Relaxed surfaces of Na2Ba2O (P63/mmc)

Miller indices refer to the conventional cell with roughly a = 8.3 Å, c = 13.6 Å. A slab's termination, or an adsorbate's site, needn't be the most stable one. Unless it was free, the lattice is the bulk crystal's, which may come from another functional.

A (0001) slab (8 Ba, 8 Na and 4 O atoms), relaxed in r2SCAN with the first 10 atoms held:
20
Lattice="8.5034 0 0 -4.2517 7.3642 0 0 0 26.521" pbc="T T F"
O 0 4.909 10.457
Na 0 0 11.22
Ba 4.252 0 11.22
Ba -2.126 3.682 11.22
Ba 2.126 3.682 11.22
O 4.252 2.455 11.982
Na 0 2.102 14.539
Ba 4.252 2.455 14.539
Na -2.431 6.313 14.539
Na 2.431 6.313 14.539
Na 2.005 1.158 7.869
Na 6.498 1.158 7.869
Na 4.252 5.049 7.869
Ba 0 4.909 8.079
O 4.252 2.455 17.115
Na 0 0 17.541
Ba -2.098 3.698 17.875
Ba 2.098 3.698 17.875
Ba 0 7.332 17.875
O 0 4.909 18.032
